Relaxed structures from a DFT study of an adlayer of NH on Mo(321)

They can include metastable forms and reference structures, such as a clean host or a free molecule. Learned potentials proposed many of the starting structures, and made any amorphous part.

A slab (H8Mo66N8), relaxed in rev-vdW-DF2 with the first 30 atoms held:
82
Lattice="9.9571 0 0 -1.9914 11.1768 0 0 0 25" pbc="T T F"
Mo 0 0 6
Mo 7.966 1.863 6
Mo 5.974 3.726 6
Mo 3.983 5.588 6
Mo 1.991 7.451 6
Mo 0 9.314 6
Mo 2.987 0.532 6.841
Mo 0.996 2.395 6.841
Mo 8.961 4.258 6.841
Mo 6.97 6.121 6.841
Mo 4.978 7.983 6.841
Mo 2.987 9.846 6.841
Mo 5.974 1.065 7.683
Mo 3.983 2.927 7.683
Mo 1.991 4.79 7.683
Mo 0 6.653 7.683
Mo 7.966 8.516 7.683
Mo 5.974 10.379 7.683
Mo 8.961 1.597 8.525
Mo 6.97 3.46 8.525
Mo 4.978 5.322 8.525
Mo 2.987 7.185 8.525
Mo 0.996 9.048 8.525
Mo -0.996 10.911 8.525
Mo 3.983 0.266 9.366
Mo 1.991 2.129 9.366
Mo 0 3.992 9.366
Mo 7.966 5.854 9.366
Mo 5.974 7.717 9.366
Mo 3.983 9.58 9.366
Mo 6.985 0.799 10.206
Mo 5.002 2.655 10.212
Mo 2.999 4.511 10.214
Mo 1.01 6.388 10.206
Mo -0.973 8.244 10.213
Mo 6.982 10.099 10.214
Mo 0.053 1.295 11.029
Mo 6.003 5.035 11.029
Mo 4.035 6.883 11.03
Mo 0.029 10.624 11.028
Mo 7.999 3.173 11.069
Mo 2.025 8.761 11.069
Mo 5.01 0.011 11.919
Mo 2.987 1.841 11.936
Mo 1.004 3.717 11.926
Mo -0.964 5.6 11.919
Mo 6.97 7.429 11.936
Mo 4.987 9.305 11.926
Mo 8.067 0.572 12.739
Mo 2.092 6.16 12.739
Mo 6 2.365 12.798
Mo 4.068 4.224 12.758
Mo 0.025 7.953 12.799
Mo 8.05 9.813 12.758
Mo 1.003 1.004 13.525
Mo 9.009 2.881 13.473
Mo 6.966 4.755 13.506
Mo 4.986 6.593 13.525
Mo 3.035 8.47 13.474
Mo 0.992 10.343 13.506
Mo 1.952 3.663 14.302
Mo 5.934 9.252 14.302
Mo 3.759 1.639 14.401
Mo -0.143 5.378 14.378
Mo 7.741 7.227 14.401
Mo 3.84 10.966 14.378
N 7.802 0.019 14.811
N 5.7 1.786 14.85
N 1.828 5.607 14.811
N -0.275 7.375 14.85
N 8.267 4.134 15.008
N 2.292 9.722 15.008
N 1.95 1.859 15.264
N 5.933 7.447 15.264
H 8.296 0.572 15.519
H 2.322 6.161 15.518
H 6.232 2.303 15.557
H 0.257 7.891 15.557
H 8.027 3.962 15.99
H 2.053 9.551 15.99
H 1.624 1.553 16.186
H 5.607 7.142 16.186

A slab (H8Mo66N8), relaxed in rev-vdW-DF2 with the first 30 atoms held:
82
Lattice="9.9571 0 0 -1.9914 11.1768 0 0 0 25" pbc="T T F"
Mo 0 0 6
Mo 7.966 1.863 6
Mo 5.974 3.726 6
Mo 3.983 5.588 6
Mo 1.991 7.451 6
Mo 0 9.314 6
Mo 2.987 0.532 6.841
Mo 0.996 2.395 6.841
Mo 8.961 4.258 6.841
Mo 6.97 6.121 6.841
Mo 4.978 7.983 6.841
Mo 2.987 9.846 6.841
Mo 5.974 1.065 7.683
Mo 3.983 2.927 7.683
Mo 1.991 4.79 7.683
Mo 0 6.653 7.683
Mo 7.966 8.516 7.683
Mo 5.974 10.379 7.683
Mo 8.961 1.597 8.525
Mo 6.97 3.46 8.525
Mo 4.978 5.322 8.525
Mo 2.987 7.185 8.525
Mo 0.996 9.048 8.525
Mo -0.996 10.911 8.525
Mo 3.983 0.266 9.366
Mo 1.991 2.129 9.366
Mo 0 3.992 9.366
Mo 7.966 5.854 9.366
Mo 5.974 7.717 9.366
Mo 3.983 9.58 9.366
Mo 6.98 0.802 10.215
Mo 4.988 2.646 10.197
Mo 3.003 4.522 10.212
Mo 1.017 6.382 10.208
Mo -0.991 8.242 10.22
Mo 6.991 10.107 10.2
Mo 7.996 3.193 11.046
Mo 6.016 5.018 11.035
Mo 2.004 8.754 11.023
Mo 0.039 10.614 11.045
Mo 0.035 1.328 11.077
Mo 4.008 6.897 11.066
Mo 3.016 1.856 11.932
Mo 1.054 3.735 11.908
Mo -0.984 5.561 11.938
Mo 6.994 7.459 11.929
Mo 5.002 9.291 11.888
Mo 2.982 11.138 11.907
Mo 7.988 0.456 12.709
Mo 4.106 4.266 12.745
Mo 6.081 2.347 12.81
Mo 2.014 6.082 12.799
Mo 0.062 7.961 12.772
Mo 8.016 9.927 12.77
Mo 1.039 1.043 13.487
Mo 5.017 6.618 13.462
Mo 2.941 8.469 13.484
Mo 1.021 10.329 13.538
Mo 8.921 2.866 13.559
Mo 6.964 4.83 13.592
Mo 3.928 10.852 14.24
Mo 3.948 1.736 14.336
Mo 7.95 7.459 14.311
Mo 1.848 3.485 14.364
Mo -0.212 5.381 14.376
Mo 5.734 9.09 14.402
N 7.075 3.014 14.556
N 3.817 3.677 14.824
N 1.726 5.485 14.847
N 7.672 9.388 14.877
N 0.296 2.278 15.046
N 4.235 7.81 15.013
N 7.977 5.67 15.29
N 2.146 11.128 15.262
H 6.907 2.719 15.524
H 4.332 4.244 15.507
H 2.269 5.98 15.56
H 8.153 9.961 15.577
H 0.083 2.04 16.019
H 3.945 7.643 15.982
H 7.707 5.373 16.232
H 1.856 10.806 16.191

A slab (H8Mo66N8), relaxed in rev-vdW-DF2 with the first 30 atoms held:
82
Lattice="9.9571 0 0 -1.9914 11.1768 0 0 0 25" pbc="T T F"
Mo 0 0 6
Mo 7.966 1.863 6
Mo 5.974 3.726 6
Mo 3.983 5.588 6
Mo 1.991 7.451 6
Mo 0 9.314 6
Mo 2.987 0.532 6.841
Mo 0.996 2.395 6.841
Mo 8.961 4.258 6.841
Mo 6.97 6.121 6.841
Mo 4.978 7.983 6.841
Mo 2.987 9.846 6.841
Mo 5.974 1.065 7.683
Mo 3.983 2.927 7.683
Mo 1.991 4.79 7.683
Mo 0 6.653 7.683
Mo 7.966 8.516 7.683
Mo 5.974 10.379 7.683
Mo 8.961 1.597 8.525
Mo 6.97 3.46 8.525
Mo 4.978 5.322 8.525
Mo 2.987 7.185 8.525
Mo 0.996 9.048 8.525
Mo -0.996 10.911 8.525
Mo 3.983 0.266 9.366
Mo 1.991 2.129 9.366
Mo 0 3.992 9.366
Mo 7.966 5.854 9.366
Mo 5.974 7.717 9.366
Mo 3.983 9.58 9.366
Mo 6.992 0.782 10.207
Mo 4.987 2.655 10.208
Mo 2.999 4.522 10.214
Mo 1.02 6.37 10.215
Mo -0.976 8.241 10.245
Mo 6.978 10.1 10.206
Mo 7.992 3.18 11.005
Mo 6.012 5.026 11.041
Mo 4.028 6.876 11.032
Mo 0.034 10.61 11.037
Mo 0.035 1.301 11.066
Mo 2.031 8.758 11.079
Mo 4.988 0.007 11.904
Mo 2.991 1.831 11.925
Mo 1.037 3.731 11.922
Mo -0.987 5.57 11.947
Mo 6.973 7.417 11.931
Mo 5.001 9.306 11.917
Mo 6.041 2.352 12.736
Mo 4.099 4.285 12.745
Mo 8.004 0.532 12.758
Mo 2.056 6.092 12.835
Mo 0.103 7.892 12.767
Mo 8.002 9.836 12.788
Mo 3.063 8.479 13.432
Mo 1.008 1.067 13.501
Mo 8.951 2.887 13.483
Mo 6.995 4.655 13.509
Mo 5.022 6.655 13.53
Mo 0.87 10.321 13.534
Mo 3.919 1.749 14.302
Mo 3.71 10.914 14.334
Mo 1.892 3.51 14.37
Mo -0.241 5.343 14.421
Mo 7.906 7.298 14.354
N -0.721 9.005 14.391
Mo 5.867 9.232 14.355
N 3.853 3.714 14.813
N 1.691 5.488 14.903
N 5.638 11.137 14.875
N 0.277 2.386 15.034
N 6.016 7.432 15.235
N 7.869 5.449 15.262
N 1.916 11.074 15.252
H -0.617 9.151 15.404
H 8.11 0.579 15.532
H 4.341 4.255 15.533
H 2.209 6.02 15.61
H 0.049 2.202 16.016
H 7.554 5.154 16.193
H 5.795 7.058 16.164
H 1.647 10.82 16.207

A slab (H8Mo66N8), relaxed in rev-vdW-DF2 with the first 30 atoms held:
82
Lattice="9.9571 0 0 -1.9914 11.1768 0 0 0 25" pbc="T T F"
Mo 0 0 6
Mo 7.966 1.863 6
Mo 5.974 3.726 6
Mo 3.983 5.588 6
Mo 1.991 7.451 6
Mo 0 9.314 6
Mo 2.987 0.532 6.841
Mo 0.996 2.395 6.841
Mo 8.961 4.258 6.841
Mo 6.97 6.121 6.841
Mo 4.978 7.983 6.841
Mo 2.987 9.846 6.841
Mo 5.974 1.065 7.683
Mo 3.983 2.927 7.683
Mo 1.991 4.79 7.683
Mo 0 6.653 7.683
Mo 7.966 8.516 7.683
Mo 5.974 10.379 7.683
Mo 8.961 1.597 8.525
Mo 6.97 3.46 8.525
Mo 4.978 5.322 8.525
Mo 2.987 7.185 8.525
Mo 0.996 9.048 8.525
Mo -0.996 10.911 8.525
Mo 3.983 0.266 9.366
Mo 1.991 2.129 9.366
Mo 0 3.992 9.366
Mo 7.966 5.854 9.366
Mo 5.974 7.717 9.366
Mo 3.983 9.58 9.366
Mo 6.981 0.781 10.221
Mo 4.999 2.644 10.208
Mo 2.998 4.51 10.223
Mo 1.02 6.371 10.205
Mo -0.981 8.239 10.205
Mo 6.976 10.098 10.211
Mo 0.048 1.297 11.017
Mo 6 5.028 11.018
Mo 2.017 8.759 11.04
Mo 0.036 10.621 11.039
Mo 7.991 3.162 11.069
Mo 4.018 6.888 11.05
Mo 2.994 1.82 11.936
Mo 1.02 3.713 11.927
Mo -0.969 5.573 11.91
Mo 6.981 7.429 11.908
Mo 4.976 9.299 11.95
Mo 3.006 11.16 11.971
Mo 4.036 4.234 12.739
Mo 0.073 7.979 12.729
Mo 8.095 9.812 12.74
Mo 8.095 0.499 12.776
Mo 6.006 2.359 12.785
Mo 2.044 6.187 12.794
Mo 0.988 1.065 13.519
Mo 9.016 2.87 13.459
Mo 6.922 4.736 13.495
Mo 5.059 6.518 13.517
Mo 3.038 8.423 13.527
Mo 1.005 10.28 13.534
Mo 7.945 7.22 14.232
Mo 1.978 3.693 14.303
Mo 3.791 1.633 14.402
Mo -0.267 5.368 14.387
Mo 5.891 9.147 14.366
Mo 3.837 11.006 14.529
N 5.768 1.875 14.808
N 5.852 11.152 14.812
N 1.681 5.613 14.884
N 8.237 4.044 15
N 1.953 1.853 15.219
N 6.127 7.313 15.226
N 3.956 9.077 15.258
N 1.888 10.933 15.288
H 8.406 0.448 15.525
H 6.263 2.379 15.548
H 2.147 6.172 15.603
H 7.96 3.897 15.977
H 1.672 1.498 16.139
H 5.827 6.992 16.153
H 3.753 8.702 16.192
H 1.646 10.526 16.199

A slab (H10Mo66N10), relaxed in rev-vdW-DF2 with the first 30 atoms held:
86
Lattice="9.9571 0 0 -1.9914 11.1768 0 0 0 25" pbc="T T F"
Mo 0 0 6
Mo 7.966 1.863 6
Mo 5.974 3.726 6
Mo 3.983 5.588 6
Mo 1.991 7.451 6
Mo 0 9.314 6
Mo 2.987 0.532 6.841
Mo 0.996 2.395 6.841
Mo 8.961 4.258 6.841
Mo 6.97 6.121 6.841
Mo 4.978 7.983 6.841
Mo 2.987 9.846 6.841
Mo 5.974 1.065 7.683
Mo 3.983 2.927 7.683
Mo 1.991 4.79 7.683
Mo 0 6.653 7.683
Mo 7.966 8.516 7.683
Mo 5.974 10.379 7.683
Mo 8.961 1.597 8.525
Mo 6.97 3.46 8.525
Mo 4.978 5.322 8.525
Mo 2.987 7.185 8.525
Mo 0.996 9.048 8.525
Mo -0.996 10.911 8.525
Mo 3.983 0.266 9.366
Mo 1.991 2.129 9.366
Mo 0 3.992 9.366
Mo 7.966 5.854 9.366
Mo 5.974 7.717 9.366
Mo 3.983 9.58 9.366
Mo 6.986 0.803 10.204
Mo 4.983 2.65 10.195
Mo 2.999 4.525 10.2
Mo 1.012 6.391 10.204
Mo -0.991 8.238 10.195
Mo 6.982 10.113 10.2
Mo 7.988 3.177 11.041
Mo 6.012 5.022 11.033
Mo 2.014 8.766 11.041
Mo 0.038 10.611 11.033
Mo 0.031 1.321 11.075
Mo 4.015 6.909 11.075
Mo 3.016 1.86 11.923
Mo 1.054 3.733 11.89
Mo -0.99 5.554 11.933
Mo 6.999 7.449 11.924
Mo 5.036 9.321 11.89
Mo 2.993 11.143 11.933
Mo 4.098 4.299 12.729
Mo 8.081 9.888 12.728
Mo 8.003 0.447 12.774
Mo 6.071 2.344 12.801
Mo 2.028 6.035 12.775
Mo 0.097 7.932 12.801
Mo 1.03 1.049 13.482
Mo 8.921 2.882 13.545
Mo 5.012 6.638 13.483
Mo 2.947 8.47 13.545
Mo 6.95 4.801 13.588
Mo 0.976 10.389 13.588
Mo 3.928 1.798 14.319
Mo 7.909 7.388 14.319
Mo 1.843 3.497 14.37
Mo -0.227 5.341 14.367
Mo 5.827 9.086 14.37
Mo 3.756 10.931 14.368
N 7.07 2.996 14.545
N 1.096 8.585 14.545
N 3.818 3.736 14.821
N 1.713 5.504 14.83
N 7.801 9.326 14.821
N 5.696 11.092 14.83
N 0.291 2.294 15.052
N 4.275 7.884 15.052
N 3.991 0.025 15.312
N 7.974 5.615 15.311
H 8.247 0.417 15.529
H 6.888 2.71 15.515
H 4.309 4.305 15.519
H 2.272 6.005 15.529
H 0.914 8.297 15.515
H -1.664 9.895 15.519
H 0.102 2.091 16.039
H 4.085 7.679 16.039
H 7.676 5.294 16.238
H 1.702 10.88 16.239

A slab (H10Mo66N10), relaxed in rev-vdW-DF2 with the first 30 atoms held:
86
Lattice="9.9571 0 0 -1.9914 11.1768 0 0 0 25" pbc="T T F"
Mo 0 0 6
Mo 7.966 1.863 6
Mo 5.974 3.726 6
Mo 3.983 5.588 6
Mo 1.991 7.451 6
Mo 0 9.314 6
Mo 2.987 0.532 6.841
Mo 0.996 2.395 6.841
Mo 8.961 4.258 6.841
Mo 6.97 6.121 6.841
Mo 4.978 7.983 6.841
Mo 2.987 9.846 6.841
Mo 5.974 1.065 7.683
Mo 3.983 2.927 7.683
Mo 1.991 4.79 7.683
Mo 0 6.653 7.683
Mo 7.966 8.516 7.683
Mo 5.974 10.379 7.683
Mo 8.961 1.597 8.525
Mo 6.97 3.46 8.525
Mo 4.978 5.322 8.525
Mo 2.987 7.185 8.525
Mo 0.996 9.048 8.525
Mo -0.996 10.911 8.525
Mo 3.983 0.266 9.366
Mo 1.991 2.129 9.366
Mo 0 3.992 9.366
Mo 7.966 5.854 9.366
Mo 5.974 7.717 9.366
Mo 3.983 9.58 9.366
Mo 6.988 0.789 10.192
Mo 4.991 2.662 10.202
Mo 2.995 4.517 10.213
Mo 1.009 6.377 10.226
Mo -0.972 8.234 10.209
Mo 6.979 10.097 10.21
Mo 0.051 1.302 11.021
Mo 8.015 3.166 11.02
Mo 6.006 5.022 11.026
Mo 4.016 6.865 11.018
Mo 0.04 10.618 11.021
Mo 2.014 8.751 11.076
Mo 4.989 0.016 11.944
Mo 2.989 1.859 11.92
Mo 6.965 7.412 11.932
Mo 4.985 9.293 11.924
Mo 1.007 3.72 11.966
Mo -0.981 5.575 11.964
Mo 6.105 2.37 12.742
Mo 8.036 9.817 12.725
Mo 8.071 0.555 12.752
Mo 4.084 4.232 12.791
Mo 2.07 6.093 12.803
Mo 0.016 7.969 12.792
Mo 1.05 0.922 13.496
Mo 9.016 2.829 13.489
Mo 7.015 4.709 13.484
Mo 4.961 6.642 13.516
Mo 3.049 8.432 13.462
Mo 1.001 10.319 13.537
Mo 5.949 9.252 14.289
Mo 3.858 1.812 14.371
Mo 7.739 7.223 14.412
Mo 3.783 11.045 14.395
Mo 1.838 3.581 14.526
Mo -0.215 5.439 14.546
N 5.81 1.873 14.814
N 1.788 5.616 14.843
N -0.248 7.485 14.815
N 5.777 11.169 14.837
N 3.836 3.818 14.856
N 2.354 9.636 14.988
N 1.968 1.592 15.222
N 5.899 7.427 15.23
N -0.101 3.505 15.27
N 7.794 5.344 15.298
H 8.275 0.546 15.535
H 6.336 2.383 15.532
H 2.342 6.115 15.547
H 4.333 4.299 15.614
H 0.248 7.984 15.558
H 2.155 9.48 15.982
H 1.775 1.205 16.151
H -0.35 3.081 16.17
H 7.584 4.955 16.226
H 5.621 7.097 16.16

A slab (H10Mo66N10), relaxed in rev-vdW-DF2 with the first 30 atoms held:
86
Lattice="9.9571 0 0 -1.9914 11.1768 0 0 0 25" pbc="T T F"
Mo 0 0 6
Mo 7.966 1.863 6
Mo 5.974 3.726 6
Mo 3.983 5.588 6
Mo 1.991 7.451 6
Mo 0 9.314 6
Mo 2.987 0.532 6.841
Mo 0.996 2.395 6.841
Mo 8.961 4.258 6.841
Mo 6.97 6.121 6.841
Mo 4.978 7.983 6.841
Mo 2.987 9.846 6.841
Mo 5.974 1.065 7.683
Mo 3.983 2.927 7.683
Mo 1.991 4.79 7.683
Mo 0 6.653 7.683
Mo 7.966 8.516 7.683
Mo 5.974 10.379 7.683
Mo 8.961 1.597 8.525
Mo 6.97 3.46 8.525
Mo 4.978 5.322 8.525
Mo 2.987 7.185 8.525
Mo 0.996 9.048 8.525
Mo -0.996 10.911 8.525
Mo 3.983 0.266 9.366
Mo 1.991 2.129 9.366
Mo 0 3.992 9.366
Mo 7.966 5.854 9.366
Mo 5.974 7.717 9.366
Mo 3.983 9.58 9.366
Mo 6.986 0.797 10.195
Mo 4.99 2.649 10.204
Mo 2.991 4.523 10.203
Mo 1.012 6.38 10.218
Mo -0.974 8.251 10.234
Mo 6.982 10.106 10.188
Mo 0.044 1.312 11.018
Mo 7.993 3.177 10.992
Mo 6.004 5.01 11.039
Mo 4.019 6.874 11.018
Mo 0.035 10.647 11.046
Mo 2.029 8.752 11.065
Mo 1.018 3.731 11.907
Mo 8.955 5.592 11.949
Mo 6.954 7.419 11.934
Mo 5.002 9.315 11.93
Mo 2.997 11.162 11.946
Mo 2.998 1.856 11.95
Mo 8.078 0.528 12.734
Mo 8.063 9.838 12.733
Mo 6.069 2.336 12.779
Mo 4.072 4.258 12.764
Mo 2.034 6.125 12.817
Mo 0.06 7.939 12.758
Mo 8.993 2.908 13.452
Mo 6.986 4.65 13.495
Mo 4.988 6.622 13.505
Mo 3.052 8.44 13.487
Mo 1.041 1.091 13.582
Mo 1.04 10.303 13.574
Mo 3.808 1.807 14.427
Mo 1.871 3.653 14.393
Mo -0.264 5.397 14.435
Mo 7.814 7.27 14.399
Mo 5.956 9.22 14.365
Mo 3.873 10.997 14.395
N 8.044 9.297 14.735
N 7.838 0.017 14.804
N 3.83 3.821 14.848
N 5.78 1.838 14.859
N 1.673 5.61 14.924
N 2.346 0.406 15.023
N 0.269 2.481 15.04
N 2.405 9.644 15.004
N 5.853 7.377 15.224
N 7.852 5.438 15.283
H 8.386 0.556 15.483
H -1.331 9.726 15.46
H 6.351 2.325 15.56
H 4.311 4.338 15.593
H 2.16 6.186 15.617
H 2.204 0.337 16.039
H 0.089 2.318 16.037
H 2.168 9.484 15.989
H 7.509 5.097 16.188
H 5.666 7.061 16.182

A slab (H10Mo66N10), relaxed in rev-vdW-DF2 with the first 30 atoms held:
86
Lattice="9.9571 0 0 -1.9914 11.1768 0 0 0 25" pbc="T T F"
Mo 0 0 6
Mo 7.966 1.863 6
Mo 5.974 3.726 6
Mo 3.983 5.588 6
Mo 1.991 7.451 6
Mo 0 9.314 6
Mo 2.987 0.532 6.841
Mo 0.996 2.395 6.841
Mo 8.961 4.258 6.841
Mo 6.97 6.121 6.841
Mo 4.978 7.983 6.841
Mo 2.987 9.846 6.841
Mo 5.974 1.065 7.683
Mo 3.983 2.927 7.683
Mo 1.991 4.79 7.683
Mo 0 6.653 7.683
Mo 7.966 8.516 7.683
Mo 5.974 10.379 7.683
Mo 8.961 1.597 8.525
Mo 6.97 3.46 8.525
Mo 4.978 5.322 8.525
Mo 2.987 7.185 8.525
Mo 0.996 9.048 8.525
Mo -0.996 10.911 8.525
Mo 3.983 0.266 9.366
Mo 1.991 2.129 9.366
Mo 0 3.992 9.366
Mo 7.966 5.854 9.366
Mo 5.974 7.717 9.366
Mo 3.983 9.58 9.366
Mo 6.985 0.803 10.202
Mo 4.988 2.652 10.193
Mo 3.001 4.53 10.191
Mo 1.011 6.391 10.219
Mo -0.992 8.236 10.202
Mo 6.985 10.106 10.2
Mo 7.994 3.177 11.01
Mo 6.013 5.012 11.02
Mo 0.042 10.606 11.029
Mo 0.049 1.306 11.051
Mo 4.009 6.905 11.068
Mo 2.015 8.768 11.058
Mo 3.022 1.865 11.928
Mo 1.023 3.721 11.906
Mo 8.957 5.573 11.934
Mo 6.973 7.444 11.925
Mo 5.007 9.334 11.924
Mo 2.988 11.155 11.943
Mo 8.054 0.494 12.735
Mo 4.071 4.277 12.73
Mo 6.094 2.366 12.796
Mo 2.026 6.033 12.769
Mo 0.077 7.938 12.818
Mo 8.065 9.858 12.751
Mo 1.047 1.027 13.479
Mo 8.992 2.905 13.469
Mo 6.958 4.744 13.517
Mo 5.004 6.609 13.463
Mo 2.944 8.415 13.574
Mo 0.993 10.391 13.588
Mo 7.856 7.345 14.317
Mo 3.914 1.818 14.401
Mo 1.845 3.511 14.385
Mo -0.26 5.35 14.403
Mo 5.752 9.148 14.388
Mo 3.832 11.13 14.402
N 1.114 8.575 14.555
N 3.797 3.796 14.799
N 1.673 5.513 14.846
N 7.754 9.271 14.833
N 5.796 11.148 14.795
N 5.913 2.002 14.861
N 0.267 2.274 15.008
N 4.312 7.78 15.037
N 7.903 5.549 15.292
N 1.925 11.148 15.269
H 8.371 0.481 15.467
H 4.307 4.331 15.51
H 2.235 6.042 15.521
H 0.88 8.289 15.514
H -1.672 9.827 15.514
H 6.463 2.41 15.627
H 0.069 2.087 15.996
H 4.15 7.574 16.029
H 7.562 5.248 16.21
H 1.767 10.792 16.216

A slab (H12Mo66N12), relaxed in rev-vdW-DF2 with the first 30 atoms held:
90
Lattice="9.9571 0 0 -1.9914 11.1768 0 0 0 25" pbc="T T F"
Mo 0 0 6
Mo 7.966 1.863 6
Mo 5.974 3.726 6
Mo 3.983 5.588 6
Mo 1.991 7.451 6
Mo 0 9.314 6
Mo 2.987 0.532 6.841
Mo 0.996 2.395 6.841
Mo 8.961 4.258 6.841
Mo 6.97 6.121 6.841
Mo 4.978 7.983 6.841
Mo 2.987 9.846 6.841
Mo 5.974 1.065 7.683
Mo 3.983 2.927 7.683
Mo 1.991 4.79 7.683
Mo 0 6.653 7.683
Mo 7.966 8.516 7.683
Mo 5.974 10.379 7.683
Mo 8.961 1.597 8.525
Mo 6.97 3.46 8.525
Mo 4.978 5.322 8.525
Mo 2.987 7.185 8.525
Mo 0.996 9.048 8.525
Mo -0.996 10.911 8.525
Mo 3.983 0.266 9.366
Mo 1.991 2.129 9.366
Mo 0 3.992 9.366
Mo 7.966 5.854 9.366
Mo 5.974 7.717 9.366
Mo 3.983 9.58 9.366
Mo 6.984 0.785 10.209
Mo 4.993 2.648 10.209
Mo 3.001 4.511 10.209
Mo 1.01 6.374 10.209
Mo -0.982 8.237 10.208
Mo 6.984 10.099 10.209
Mo 0.042 1.288 11.025
Mo 8.007 3.151 11.025
Mo 6.016 5.014 11.025
Mo 4.025 6.877 11.025
Mo 2.033 8.74 11.025
Mo 0.042 10.603 11.025
Mo 2.991 1.849 11.946
Mo 0.999 3.712 11.945
Mo -0.992 5.575 11.946
Mo 6.973 7.437 11.946
Mo 4.982 9.3 11.945
Mo 2.991 11.163 11.945
Mo 8.054 0.511 12.764
Mo 6.063 2.374 12.765
Mo 4.072 4.237 12.765
Mo 2.081 6.1 12.764
Mo 0.088 7.963 12.765
Mo 8.055 9.825 12.765
Mo 1.04 0.964 13.479
Mo 9.005 2.826 13.477
Mo 7.013 4.689 13.478
Mo 5.023 6.552 13.478
Mo 3.03 8.415 13.477
Mo 1.04 10.277 13.478
Mo 3.779 1.78 14.502
Mo 1.788 3.642 14.501
Mo -0.203 5.505 14.501
Mo 7.762 7.368 14.502
Mo 5.771 9.231 14.501
Mo 3.779 11.093 14.501
N 7.773 0.08 14.816
N 5.782 1.942 14.816
N 3.79 3.805 14.817
N 1.799 5.667 14.816
N -0.193 7.529 14.816
N 7.773 9.393 14.817
N 1.84 1.72 15.236
N -0.152 3.583 15.235
N 7.815 5.445 15.236
N 5.822 7.309 15.236
N 3.831 9.171 15.235
N 1.84 11.034 15.235
H 8.315 0.565 15.538
H 6.324 2.428 15.538
H 4.332 4.291 15.539
H 2.341 6.154 15.538
H 0.351 8.015 15.537
H -1.642 9.879 15.538
H 1.594 1.339 16.156
H -0.397 3.201 16.155
H 7.568 5.064 16.156
H 5.576 6.927 16.156
H 3.585 8.79 16.155
H 1.595 10.653 16.156

A slab (H12Mo66N12), relaxed in rev-vdW-DF2 with the first 30 atoms held:
90
Lattice="9.9571 0 0 -1.9914 11.1768 0 0 0 25" pbc="T T F"
Mo 0 0 6
Mo 7.966 1.863 6
Mo 5.974 3.726 6
Mo 3.983 5.588 6
Mo 1.991 7.451 6
Mo 0 9.314 6
Mo 2.987 0.532 6.841
Mo 0.996 2.395 6.841
Mo 8.961 4.258 6.841
Mo 6.97 6.121 6.841
Mo 4.978 7.983 6.841
Mo 2.987 9.846 6.841
Mo 5.974 1.065 7.683
Mo 3.983 2.927 7.683
Mo 1.991 4.79 7.683
Mo 0 6.653 7.683
Mo 7.966 8.516 7.683
Mo 5.974 10.379 7.683
Mo 8.961 1.597 8.525
Mo 6.97 3.46 8.525
Mo 4.978 5.322 8.525
Mo 2.987 7.185 8.525
Mo 0.996 9.048 8.525
Mo -0.996 10.911 8.525
Mo 3.983 0.266 9.366
Mo 1.991 2.129 9.366
Mo 0 3.992 9.366
Mo 7.966 5.854 9.366
Mo 5.974 7.717 9.366
Mo 3.983 9.58 9.366
Mo 6.976 0.784 10.21
Mo 4.987 2.649 10.202
Mo 2.997 4.512 10.208
Mo 1.001 6.37 10.189
Mo -0.988 8.231 10.211
Mo 6.987 10.1 10.203
Mo 0.029 1.282 11
Mo 7.99 3.149 11.025
Mo 6.002 5.023 11.038
Mo 2.036 8.755 11.026
Mo 0.046 10.613 11.03
Mo 4.023 6.896 11.061
Mo 2.991 1.836 11.94
Mo 0.997 3.712 11.932
Mo 8.961 5.564 11.916
Mo 7.005 7.453 11.951
Mo 4.998 9.28 11.961
Mo 3.001 11.173 11.956
Mo 8.06 0.487 12.743
Mo 0.127 7.957 12.734
Mo 6.043 2.397 12.775
Mo 4.036 4.188 12.756
Mo 2.094 6.092 12.756
Mo 8.091 9.824 12.775
Mo 8.964 2.788 13.446
Mo 1.032 0.993 13.474
Mo 7.002 4.715 13.501
Mo 4.981 6.512 13.542
Mo 2.993 8.508 13.542
Mo 1.081 10.287 13.516
Mo 1.717 3.506 14.403
Mo -0.203 5.423 14.366
Mo 3.778 1.766 14.526
N 3.101 6.707 14.485
Mo 7.799 7.342 14.497
Mo 5.814 9.236 14.5
Mo 3.824 11.123 14.522
N 7.821 0.098 14.809
N 5.784 1.966 14.846
N 3.691 3.796 14.802
N -0.133 7.429 14.782
N 7.819 9.373 14.826
N -0.138 3.579 15.21
N 7.832 5.431 15.246
N 1.828 1.621 15.273
N 5.888 7.337 15.265
N 3.913 9.242 15.284
N 1.893 11.034 15.275
H 8.389 0.569 15.522
H 4.216 4.299 15.525
H 2.889 6.444 15.456
H 0.454 7.898 15.48
H 6.319 2.483 15.551
H -1.6 9.855 15.553
H -0.449 3.214 16.116
H 1.638 1.214 16.197
H 7.613 5.098 16.192
H 5.579 7.018 16.19
H 3.654 8.817 16.18
H 1.669 10.646 16.198
